Relaxed surfaces of Ba3Ti2O7 (I4/mmm)

Miller indices refer to the conventional cell with roughly a = 4.0 Å, c = 21.5 Å. A slab's termination, or an adsorbate's site, needn't be the most stable one. Unless it was free, the lattice is the bulk crystal's, which may come from another functional.

A (001) slab (3 Ba, 7 O and 2 Ti atoms), relaxed in r2SCAN with the first 2 atoms held:
12
Lattice="4.0046 0 0 0 4.0046 0 0 0 23.7308" pbc="T T F"
O 0 0 11.865
Ba 2.002 2.002 11.865
O 0 0 7.921
Ba 2.002 2.002 7.962
Ti 0 0 9.824
O 2.002 0 9.837
O 0 2.002 9.837
Ti 0 0 13.906
O 2.002 0 13.893
O 0 2.002 13.893
O 0 0 15.81
Ba 2.002 2.002 15.769
